Relaxed structures from a DFT study of interstitial H near the interface of amorphous HfO2 on amorphous InGaZnO4

They can include metastable forms and reference structures, such as a clean host or a free molecule. Learned potentials proposed many of the starting structures, and made any amorphous part.

A periodic cell (Ga20HHf40In20O160Zn20, net moment 1 μB), relaxed in r2SCAN:
261
Lattice="11 0 0 0 11 0 0 0 26.3517" pbc="T T T"
O 7.855 1.04 0.041
O 6.067 8.357 0.002
In 1.801 9.328 0.227
O 4.346 5.662 0.43
O 5.159 0.05 0.478
Ga 0.84 4.358 0.713
O 3.462 8.197 0.815
In 9.504 2.163 0.928
O 10.348 5.603 0.887
Zn 5.242 2.011 1.065
O 0.306 7.935 1.074
O 7.572 9.756 1.543
Zn 7.024 7.61 1.638
O 7.197 5.488 1.726
O 0.773 10.291 1.804
In 1.871 1.066 1.94
In 4.834 9.584 1.889
In 9.709 9.606 1.855
O 0.722 2.856 1.964
O 1.843 5.366 1.981
Zn 7.274 0.595 2.087
O 3.663 2.16 2.234
O 6.681 2.45 2.31
Ga 9.005 5.54 2.286
In 3.653 6.587 2.319
O 8.857 7.511 2.28
Ga 0.67 6.779 2.473
O 9.274 0.792 2.61
O 9.217 3.663 2.659
O 5.407 7.767 2.801
Zn 2.95 3.783 2.91
Zn 6.218 4.223 2.912
O 3.186 10.451 2.863
O 1.963 7.823 3.204
O 4.518 4.877 3.446
O 5.839 10.905 3.411
O 10.463 5.942 3.638
Ga 1.579 9.619 3.596
Zn 4.197 0.94 3.763
In 0.114 3.857 3.803
Zn 8.15 2.49 3.903
O 10.392 9.323 3.915
O 1.212 0.646 4.089
O 7.708 6.033 4.525
In 9.174 7.644 4.532
In 10.19 0.401 4.616
O 2.002 4.036 4.591
In 5.835 7.248 4.795
O 3.71 6.83 4.919
Ga 6.841 10.43 4.854
O 6.742 3.333 5.004
O 7.347 8.714 4.966
O 8.162 0.748 5.213
O 10.186 2.657 5.202
O 3.719 1.76 5.42
O 2.072 9.463 5.45
In 3.686 4.809 5.562
Ga 7.287 4.852 5.884
In 2.012 0.644 6.11
Zn 5.406 2.216 6.087
Ga 3.009 8.02 6.095
O 5.973 0.123 6.337
O 5.667 5.649 6.322
O 9.943 7.553 6.488
O 10.96 10.766 6.508
O 4.777 8.489 6.687
Zn 0.418 8.825 6.799
Ga 10.629 3.084 6.954
Ga 7.732 1.015 7.095
O 0.09 4.796 7.423
O 8.355 4.918 7.387
O 1.856 7.449 7.395
Ga 4.877 10.157 7.472
O 0.989 1.948 7.625
O 3.303 4.509 7.589
Ga 9.777 6.125 7.591
O 6.458 2.288 7.701
Zn 5.55 6.988 7.747
O 3.145 10.74 7.72
O 9.187 2.195 7.774
Zn 1.762 5.626 8.082
O 8.455 10.616 8.056
In 10.392 0.42 8.459
O 7.203 7.283 8.695
O 0.596 9.553 8.848
In 7.791 3.502 8.923
O 5.743 10.417 9.053
Zn 2.019 2.287 9.18
Ga 4.201 4.538 9.277
O 4.512 6.454 9.274
O 10.266 6.689 9.339
In 7.569 9.207 9.262
Ga 2.381 10.007 9.262
Zn 5.494 1.398 9.436
O 3.93 2.675 9.566
O 6.087 4.487 10.038
O 3.641 8.908 10.01
O 2.407 5.393 10.124
Ga 10.901 8.346 10.082
O 2.156 0.471 10.306
O 7.164 1.982 10.268
O 10.071 0.948 10.436
Ga 3.153 7.144 10.548
O 9.027 3.979 10.581
In 6.334 6.602 10.558
O 9.276 9.042 10.619
Ga 9.638 5.701 10.783
O 1.329 2.752 10.969
O 1.393 7.896 11.088
O 6.493 8.774 11.11
Ga 4.922 9.845 11.101
In 8.257 0.622 11.336
O 5.084 0.67 11.329
Zn 0.636 0.607 11.56
In 3.398 1.827 11.579
Ga 1.706 4.409 11.643
O 8.184 6.426 11.637
Zn 6.738 3.328 11.702
O -0.001 5.214 11.921
O 4.548 6.748 11.9
O 3.494 3.905 12.157
In 9.848 3.203 12.414
In 8.563 8.432 12.553
O 0.303 9.951 12.579
O 4.221 9.405 12.779
O 7.907 2.147 12.884
Ga 4.465 5.218 12.884
Ga 1.049 8.313 12.966
O 8.098 10.496 13.042
O 10.765 1.552 13.217
O 6.191 4.517 13.165
O 2.654 1.009 13.337
O 10.383 7.476 13.379
O 2.006 6.678 13.459
Zn 5.499 8.217 13.459
O 1.181 3.911 13.598
Zn 7.772 5.783 13.706
O 7.204 7.61 13.861
Zn 10.226 10.707 13.919
O 9.378 4.573 13.988
Hf 0.212 5.703 14.12
Zn 3.269 10.305 14.139
Hf 1.42 2.111 14.447
Hf 7.422 0.958 14.611
O 4.253 5.495 14.721
O 1.844 8.835 14.753
O 5.65 2.239 15.05
Hf 2.983 7.105 15.267
O 4.701 8.193 15.319
Hf 5.679 4.22 15.369
O 8.963 10.868 15.398
O 0.673 0.309 15.518
O 8.429 2.345 15.713
O 7.34 5.203 15.707
O 6.088 10.814 15.716
O 2.873 2.6 15.842
O 1.642 5.623 15.838
O 0.093 2.794 15.934
O 10.189 5.99 15.917
O 3.349 10.716 16.045
Hf 9.184 4.244 16.195
Hf 4.512 1.248 16.493
Hf 10.009 1.141 16.56
Hf 5.845 9.023 16.747
Hf 1.299 9.719 16.685
O 7.509 7.998 16.927
O 2.395 7.822 17.145
O 10.799 8.237 17.12
O 5.37 4.259 17.309
Hf 0.583 6.387 17.432
Hf 1.752 3.334 17.459
O 10.868 4.316 17.678
O 10.485 10.575 17.801
O 5.081 7.38 17.899
O 5.86 1.466 18.012
O 8.296 4.579 17.979
Hf 6.753 6.087 18.098
Hf 9.039 8.72 18.129
O 9.318 1.946 18.293
O 3.468 2.256 18.251
O 2.267 10.223 18.326
O 5.1 9.902 18.497
O 7.951 10.365 18.525
O 1.023 1.928 18.613
O 2.1 5.13 18.558
Hf 3.538 8.471 18.96
Hf 5.221 3.197 19.099
O 8.107 7.152 19.195
Hf 9.797 3.736 19.31
O 10.571 6.146 19.322
Hf 9.708 0.382 19.619
Hf 2.549 0.812 19.636
Hf 6.344 0.255 19.691
O 5.83 5.25 19.668
O 1.683 7.763 19.715
O 9.98 8.941 19.973
O 6.834 2.518 20.16
O 4.553 1.232 20.37
Hf 1.346 5.749 20.355
O 0.55 0.121 20.586
O 8.643 4.755 20.58
O 3.003 9.895 20.589
O 9.743 2.146 20.737
O 4.12 3.804 20.729
O 0.415 4.013 20.715
O 4.312 7.581 20.657
O 8.128 0.174 20.876
Hf 9.224 6.687 20.921
Hf 0.81 9.105 21.053
O 2.254 1.959 21.345
O 6.026 9.936 21.375
Hf 4.614 5.642 21.496
Hf 7.431 3.604 21.743
O 0.14 7.032 21.758
O 7.858 7.834 21.835
Hf 0.376 2.227 21.88
O 2.529 5.936 21.959
Hf 4.288 9.23 22.098
Hf 4.084 2.301 22.263
O 6.43 5.299 22.268
Hf 7.983 9.79 22.359
O 10.09 9.563 22.553
O 2.133 8.694 22.672
O 4.018 0.126 22.949
O 6.103 2.392 22.851
O 8.873 5.687 22.898
O 8.64 2.923 23.204
O 4.128 4.269 23.15
O 5.053 7.664 23.308
Hf 1.49 6.935 23.447
O 0.596 0.813 23.462
O 0.32 3.409 23.507
Hf 7.195 6.8 23.596
O 8.534 0.168 23.969
O 7.439 8.788 24.105
H 2.821 9.298 24.141
O 3.138 2.165 24.172
Hf 9.625 4.411 24.328
Hf 10.385 10.427 24.398
O 6.113 0.195 24.537
Hf 7.271 1.94 24.546
O 0.028 6.028 24.59
O 2.913 6.31 24.675
Hf 4.137 0.499 24.95
O 5.819 5.768 24.858
O 0.588 8.632 24.878
O 3.445 9.39 24.904
Hf 1.135 2.08 25.027
Hf 3.988 4.288 25.129
O 8.416 6.381 25.318
O 8.085 3.616 25.539
Hf 4.504 7.334 25.459
O 5.316 2.694 25.587
Hf 7.259 10.005 25.795
O 10.743 0.81 25.914
O 10.652 3.36 25.927
Hf 10.146 7.289 25.898
O 2.203 3.727 25.954
O 9.312 9.283 25.961
O 2.362 0.589 26.156
Zn 7.005 5.071 26.233

A periodic cell (Ga20HHf40In20O160Zn20, net moment 1 μB), relaxed in r2SCAN:
261
Lattice="11 0 0 0 11 0 0 0 26.3517" pbc="T T T"
O 7.819 1.016 0.053
O 6.052 8.352 0.077
In 1.775 9.426 0.281
O 5.21 0.071 0.449
O 4.341 5.69 0.445
Ga 0.906 4.413 0.666
In 9.466 2.157 0.836
O 3.447 8.283 0.753
O 0.271 8.027 0.944
Zn 5.229 2.019 1.005
O 10.432 5.641 0.998
Zn 7.035 7.569 1.597
O 7.574 9.764 1.565
O 7.202 5.464 1.714
In 4.88 9.604 1.842
In 9.708 9.639 1.814
O 1.96 5.508 1.862
O 0.771 10.375 1.871
In 1.935 1.132 1.963
Zn 7.265 0.61 2.06
O 0.948 3.014 2.055
O 3.747 2.199 2.284
O 6.688 2.472 2.3
Ga 9.003 5.534 2.321
Ga 0.609 6.795 2.323
O 8.856 7.498 2.296
In 3.599 6.754 2.463
O 9.272 0.862 2.6
O 9.259 3.672 2.671
Zn 2.914 3.844 2.836
O 5.421 7.798 2.812
Zn 6.154 4.224 2.85
O 3.22 10.456 2.868
O 1.853 7.872 3.158
O 4.507 4.926 3.439
O 5.863 10.92 3.417
O 10.502 5.981 3.649
Ga 1.57 9.674 3.583
Zn 4.232 0.954 3.769
Zn 8.123 2.503 3.829
In 0.126 3.908 3.824
O 10.356 9.379 3.905
O 1.241 0.693 4.114
O 7.742 6.042 4.533
In 9.212 7.664 4.513
In 10.204 0.452 4.588
O 2.027 4.125 4.578
In 5.883 7.271 4.784
Ga 6.878 10.44 4.841
O 3.721 6.899 4.86
O 6.755 3.325 5.025
O 7.379 8.726 4.994
O 8.184 0.763 5.218
O 10.233 2.679 5.218
O 3.74 1.762 5.44
O 2.066 9.481 5.439
In 3.701 4.859 5.525
Ga 7.297 4.855 5.873
In 2.025 0.658 6.113
Zn 5.431 2.21 6.087
Ga 3.022 8.054 6.078
O 5.998 0.126 6.328
O 5.673 5.68 6.287
O 9.955 7.558 6.486
O 10.966 10.782 6.497
O 4.788 8.497 6.678
Zn 0.425 8.836 6.779
Ga 10.647 3.09 6.965
Ga 7.75 1.017 7.09
O 0.098 4.802 7.439
O 8.358 4.921 7.386
O 1.875 7.448 7.363
Ga 4.895 10.168 7.459
O 1.008 1.954 7.627
O 3.342 4.536 7.553
Ga 9.781 6.132 7.587
O 6.476 2.284 7.71
Zn 5.554 6.995 7.739
O 3.156 10.732 7.71
O 9.203 2.198 7.778
Zn 1.783 5.629 8.063
O 8.464 10.619 8.058
In 10.405 0.412 8.445
O 7.204 7.289 8.683
O 0.61 9.544 8.832
In 7.806 3.494 8.93
O 5.757 10.426 9.037
Zn 2.028 2.286 9.184
Ga 4.216 4.543 9.26
O 4.522 6.457 9.262
O 10.262 6.7 9.332
In 7.569 9.211 9.256
Ga 2.392 10.006 9.258
Zn 5.508 1.402 9.446
O 3.94 2.686 9.55
O 6.106 4.488 10.008
O 3.65 8.91 10.008
O 2.412 5.396 10.095
Ga 10.904 8.353 10.078
O 2.154 0.473 10.291
O 7.185 1.969 10.281
O 10.101 0.93 10.415
Ga 3.159 7.143 10.542
O 9.044 3.976 10.578
In 6.338 6.607 10.557
O 9.277 9.052 10.603
Ga 9.644 5.702 10.777
O 1.341 2.763 10.956
O 1.399 7.901 11.075
O 6.495 8.781 11.086
Ga 4.925 9.842 11.116
O 5.061 0.672 11.307
In 8.318 0.649 11.369
Zn 0.653 0.588 11.569
In 3.392 1.84 11.582
Ga 1.71 4.421 11.634
O 8.19 6.437 11.614
Zn 6.763 3.327 11.711
O 0.011 5.227 11.903
O 4.545 6.746 11.878
O 3.493 3.919 12.145
In 9.884 3.22 12.434
In 8.584 8.441 12.553
O 0.273 9.927 12.564
O 4.241 9.412 12.794
O 7.937 2.159 12.892
Ga 4.466 5.229 12.885
Ga 1.053 8.304 12.968
O 8.067 10.492 13.028
O 6.186 4.521 13.138
O 10.775 1.533 13.186
O 2.636 0.989 13.317
O 2.01 6.67 13.448
O 10.385 7.469 13.37
Zn 5.52 8.248 13.508
O 1.161 3.896 13.578
Zn 7.768 5.775 13.707
O 7.217 7.605 13.837
O 9.386 4.583 13.974
Zn 10.28 10.701 13.964
Hf 0.216 5.701 14.132
Zn 3.273 10.303 14.161
Hf 1.424 2.102 14.456
Hf 7.428 0.95 14.63
O 4.257 5.503 14.715
O 1.847 8.836 14.738
O 5.658 2.241 15.056
Hf 2.979 7.109 15.275
O 4.7 8.195 15.334
Hf 5.668 4.218 15.389
O 8.98 10.871 15.395
O 0.676 0.298 15.517
O 8.431 2.337 15.73
O 7.343 5.177 15.662
O 6.095 10.807 15.721
O 2.881 2.611 15.82
O 1.635 5.622 15.828
O 0.086 2.786 15.908
O 10.186 5.988 15.913
O 3.352 10.716 16.06
Hf 9.177 4.246 16.201
Hf 4.515 1.252 16.507
Hf 10.014 1.145 16.591
Hf 1.287 9.703 16.712
Hf 5.826 9.025 16.787
O 7.487 8 16.925
O 2.382 7.821 17.136
O 10.791 8.231 17.111
O 5.376 4.276 17.326
Hf 0.581 6.383 17.45
Hf 1.751 3.335 17.451
O 10.857 4.296 17.662
O 10.461 10.565 17.815
O 5.063 7.382 17.922
O 5.832 1.447 18.026
O 8.284 4.591 17.969
Hf 6.725 6.089 18.145
Hf 9.024 8.722 18.124
O 3.454 2.269 18.243
O 9.305 1.938 18.313
O 2.247 10.21 18.345
O 2.089 5.12 18.543
O 5.075 9.891 18.533
O 7.923 10.352 18.54
O 1.012 1.905 18.558
Hf 3.52 8.463 19.023
Hf 5.196 3.2 19.128
O 8.087 7.164 19.205
Hf 9.793 3.741 19.318
O 10.552 6.102 19.305
Hf 9.641 0.366 19.649
Hf 2.518 0.81 19.645
Hf 6.268 0.216 19.739
O 5.837 5.275 19.712
O 1.648 7.736 19.688
O 9.969 8.904 19.948
O 6.809 2.498 20.154
O 4.523 1.242 20.352
Hf 1.35 5.721 20.368
O 0.522 0.145 20.567
O 8.624 4.752 20.582
O 2.947 9.894 20.634
O 4.129 3.822 20.747
O 0.4 3.981 20.704
O 4.251 7.587 20.689
O 9.687 2.142 20.759
O 8.042 0.161 20.89
Hf 9.224 6.678 20.907
Hf 0.789 9.101 21.046
O 2.236 1.983 21.33
O 5.937 9.909 21.462
Hf 4.63 5.705 21.57
Hf 7.457 3.535 21.735
O 0.117 6.98 21.72
Hf 0.359 2.165 21.881
O 7.882 7.814 21.886
O 2.508 5.905 21.968
Hf 4.082 2.303 22.262
O 6.469 5.208 22.33
Hf 4.134 9.223 22.283
O 10.015 9.703 22.431
Hf 7.886 9.799 22.397
O 2.038 8.629 22.642
O 3.965 0.221 22.843
O 6.102 2.393 22.86
O 8.94 5.66 22.926
O 4.121 4.293 23.145
O 8.643 2.867 23.222
O 5.092 7.377 23.157
O 0.629 0.784 23.467
O 0.345 3.349 23.509
Hf 1.378 6.884 23.464
Hf 7.216 6.74 23.567
O 8.504 0.098 24.026
O 7.314 8.742 24.132
O 3.244 2.171 24.215
Hf 9.698 4.341 24.321
Hf 10.422 10.323 24.347
O 0.016 8.25 24.387
O 6.096 0.254 24.517
Hf 7.277 1.935 24.548
O 3.977 9.312 24.541
O 2.875 6.396 24.722
O 0.1 5.802 24.755
Hf 4.112 0.307 24.881
O 5.737 5.752 25.014
H 1.402 9.867 25.009
Hf 1.184 2.034 25.05
Hf 4.015 4.247 25.079
O 8.356 6.304 25.333
Hf 4.482 7.46 25.317
O 8.239 3.527 25.622
O 5.516 2.939 25.664
Hf 10.069 7.249 25.828
Hf 7.247 10.007 25.791
O 10.744 0.807 25.902
O 2.256 3.733 25.948
O 10.743 3.336 25.988
O 9.292 9.302 25.986
O 2.493 0.73 26.243
Zn 7.029 4.909 26.231

A periodic cell (Ga20HHf40In20O160Zn20, charge +1), relaxed in r2SCAN:
261
Lattice="11 0 0 0 11 0 0 0 26.3517" pbc="T T T"
O 7.886 1.032 0.045
O 6.071 8.379 0.077
In 1.734 9.303 0.271
O 4.382 5.706 0.424
O 5.187 0.071 0.455
Ga 0.879 4.335 0.718
O 3.458 8.261 0.664
In 9.526 2.171 0.906
O 10.376 5.593 0.89
Zn 5.242 2.015 1.004
O 0.22 7.957 1.116
O 7.622 9.772 1.525
Zn 6.991 7.515 1.605
O 7.187 5.434 1.707
In 4.845 9.57 1.83
O 0.739 10.3 1.849
In 1.881 1.044 1.922
In 9.694 9.572 1.876
O 0.754 2.844 1.984
O 1.852 5.367 1.98
Zn 7.275 0.595 2.069
O 3.663 2.15 2.191
In 3.654 6.592 2.215
O 6.645 2.426 2.337
Ga 9 5.516 2.253
O 8.804 7.468 2.299
Ga 0.664 6.768 2.478
O 9.265 0.84 2.639
O 9.229 3.661 2.652
O 5.37 7.754 2.782
O 3.197 10.445 2.827
Zn 2.962 3.769 2.905
Zn 6.202 4.205 2.922
O 1.995 7.837 3.115
O 5.846 10.868 3.393
O 4.511 4.885 3.46
O 10.466 5.934 3.643
Ga 1.609 9.617 3.589
Zn 4.225 0.934 3.72
In 0.11 3.846 3.799
Zn 8.149 2.454 3.864
O 10.349 9.299 3.932
O 1.226 0.627 4.096
O 7.675 6.003 4.529
In 9.134 7.614 4.528
In 10.194 0.388 4.606
O 2.001 4.006 4.585
In 5.795 7.207 4.765
Ga 6.836 10.397 4.845
O 3.676 6.831 4.941
O 6.759 3.294 5.011
O 7.303 8.671 4.974
O 8.166 0.702 5.222
O 10.196 2.643 5.201
O 3.736 1.738 5.391
O 2.068 9.442 5.439
In 3.65 4.821 5.559
Ga 7.267 4.824 5.888
In 2.02 0.633 6.1
Zn 5.421 2.177 6.068
Ga 3.002 8.017 6.128
O 5.97 0.1 6.327
O 5.642 5.618 6.316
O 9.922 7.531 6.48
O 10.963 10.754 6.502
O 4.765 8.474 6.707
Zn 0.394 8.81 6.785
Ga 10.63 3.068 6.95
Ga 7.732 0.99 7.088
O 0.075 4.781 7.427
O 8.339 4.901 7.388
O 1.828 7.443 7.405
Ga 4.875 10.147 7.472
O 0.996 1.936 7.613
O 3.282 4.502 7.581
Ga 9.762 6.11 7.59
O 6.461 2.267 7.694
Zn 5.552 6.967 7.736
O 3.139 10.727 7.71
O 9.188 2.177 7.766
Zn 1.743 5.619 8.098
O 8.454 10.601 8.062
In 10.393 0.404 8.447
O 7.196 7.271 8.689
O 0.589 9.548 8.839
In 7.794 3.478 8.922
O 5.745 10.418 9.044
Zn 2.019 2.279 9.174
Ga 4.194 4.533 9.268
O 4.505 6.441 9.263
O 10.254 6.686 9.331
In 7.556 9.195 9.257
Ga 2.373 10.001 9.259
Zn 5.492 1.394 9.439
O 3.929 2.675 9.554
O 6.092 4.477 10.016
O 3.639 8.904 9.999
O 2.393 5.395 10.111
Ga 10.891 8.345 10.075
O 2.151 0.47 10.292
O 7.167 1.965 10.27
O 10.084 0.941 10.415
Ga 3.147 7.141 10.541
O 9.021 3.975 10.579
In 6.324 6.595 10.556
O 9.266 9.046 10.604
Ga 9.628 5.699 10.778
O 1.336 2.753 10.959
O 1.387 7.904 11.073
O 6.482 8.774 11.094
Ga 4.912 9.842 11.105
O 5.063 0.668 11.314
In 8.293 0.647 11.35
Zn 0.642 0.619 11.56
In 3.39 1.834 11.579
Ga 1.7 4.411 11.64
O 8.176 6.432 11.622
Zn 6.744 3.338 11.698
O 10.994 5.217 11.91
O 4.538 6.746 11.884
O 3.491 3.915 12.142
In 9.853 3.227 12.434
In 8.561 8.442 12.546
O 0.288 9.957 12.563
O 4.214 9.411 12.783
O 7.915 2.166 12.881
Ga 4.458 5.225 12.887
Ga 1.049 8.328 12.959
O 8.075 10.504 13.024
O 10.768 1.56 13.204
O 6.183 4.525 13.151
O 2.651 1.016 13.34
O 2.004 6.696 13.448
O 10.38 7.487 13.358
Zn 5.5 8.236 13.469
O 1.175 3.922 13.593
Zn 7.757 5.787 13.704
O 7.201 7.617 13.843
Zn 10.249 10.714 13.934
O 9.38 4.597 13.983
Hf 0.212 5.725 14.12
Zn 3.268 10.316 14.156
Hf 1.424 2.125 14.456
Hf 7.414 0.974 14.612
O 4.25 5.514 14.718
O 1.839 8.855 14.747
O 5.649 2.261 15.063
Hf 2.978 7.131 15.264
O 4.699 8.211 15.317
Hf 5.669 4.24 15.392
O 8.957 10.877 15.384
O 0.667 0.317 15.514
O 8.427 2.358 15.707
O 7.341 5.208 15.684
O 6.078 10.835 15.716
O 2.874 2.609 15.85
O 1.641 5.654 15.83
O 0.094 2.797 15.936
O 10.191 6.017 15.911
O 3.344 10.721 16.073
Hf 9.184 4.267 16.19
Hf 4.516 1.263 16.511
Hf 9.998 1.157 16.55
Hf 1.307 9.74 16.706
Hf 5.818 9.046 16.757
O 7.502 8.056 16.908
O 2.395 7.851 17.145
O 10.797 8.261 17.132
O 5.379 4.288 17.334
Hf 0.594 6.41 17.434
Hf 1.761 3.346 17.477
O 10.888 4.345 17.654
O 10.476 10.611 17.811
O 5.088 7.414 17.917
O 5.856 1.483 18.022
O 8.311 4.617 17.966
Hf 6.743 6.107 18.133
Hf 9.018 8.76 18.094
O 9.333 1.997 18.284
O 3.471 2.27 18.264
O 2.233 10.247 18.373
O 5.09 9.935 18.515
O 7.954 10.418 18.535
O 2.116 5.141 18.558
O 1.028 1.984 18.677
Hf 3.539 8.504 19.005
Hf 5.211 3.224 19.139
O 8.135 7.184 19.179
Hf 9.831 3.783 19.298
O 10.598 6.124 19.335
Hf 9.667 0.445 19.612
Hf 6.325 0.277 19.705
Hf 2.571 0.834 19.678
O 5.841 5.294 19.695
O 1.658 7.775 19.707
O 9.965 8.963 19.95
O 6.84 2.495 20.149
O 4.564 1.264 20.369
Hf 1.393 5.757 20.367
O 8.628 4.765 20.544
O 0.502 0.167 20.605
O 3.019 9.902 20.636
O 0.431 4.035 20.743
O 4.274 7.597 20.662
O 9.687 2.212 20.762
O 4.152 3.831 20.781
O 8.123 0.173 20.905
Hf 9.256 6.657 20.909
Hf 0.701 9.126 20.966
O 2.27 1.977 21.382
O 6.035 9.913 21.42
Hf 4.691 5.705 21.583
Hf 7.536 3.511 21.732
O 0.164 7.048 21.761
O 7.921 7.815 21.845
Hf 0.382 2.225 21.869
O 2.547 5.973 21.997
Hf 4.319 9.225 22.195
Hf 4.123 2.32 22.312
O 6.526 5.188 22.277
Hf 7.963 9.77 22.372
O 10.109 9.549 22.561
O 2.058 8.753 22.686
O 4.04 0.204 22.83
O 6.151 2.405 22.865
O 8.973 5.636 22.875
O 5.121 7.382 23.084
O 4.145 4.282 23.204
O 8.692 2.884 23.276
H 1.957 9.373 23.422
O 0.638 0.777 23.455
O 0.394 3.369 23.523
Hf 1.49 6.873 23.49
Hf 7.258 6.717 23.557
O 8.524 0.112 23.99
O 7.289 8.762 24.091
O 3.265 2.1 24.288
Hf 9.672 4.387 24.361
Hf 10.373 10.433 24.402
O 3.936 9.25 24.481
O 6.124 0.284 24.555
Hf 7.279 1.994 24.595
O 0.096 5.979 24.627
O 2.947 6.326 24.695
Hf 4.127 0.229 24.866
O 5.893 5.817 24.874
O 0.644 8.61 24.865
Hf 1.208 2.049 25.007
Hf 4.019 4.327 25.176
O 8.482 6.336 25.276
Hf 4.584 7.405 25.32
O 8.229 3.594 25.638
O 5.568 3.027 25.71
Hf 7.267 10.009 25.782
O 10.786 0.802 25.916
O 10.744 3.332 25.928
Hf 10.146 7.26 25.886
O 9.312 9.239 25.904
O 2.262 3.683 25.997
O 2.376 0.364 26.101
Zn 6.876 4.865 26.254
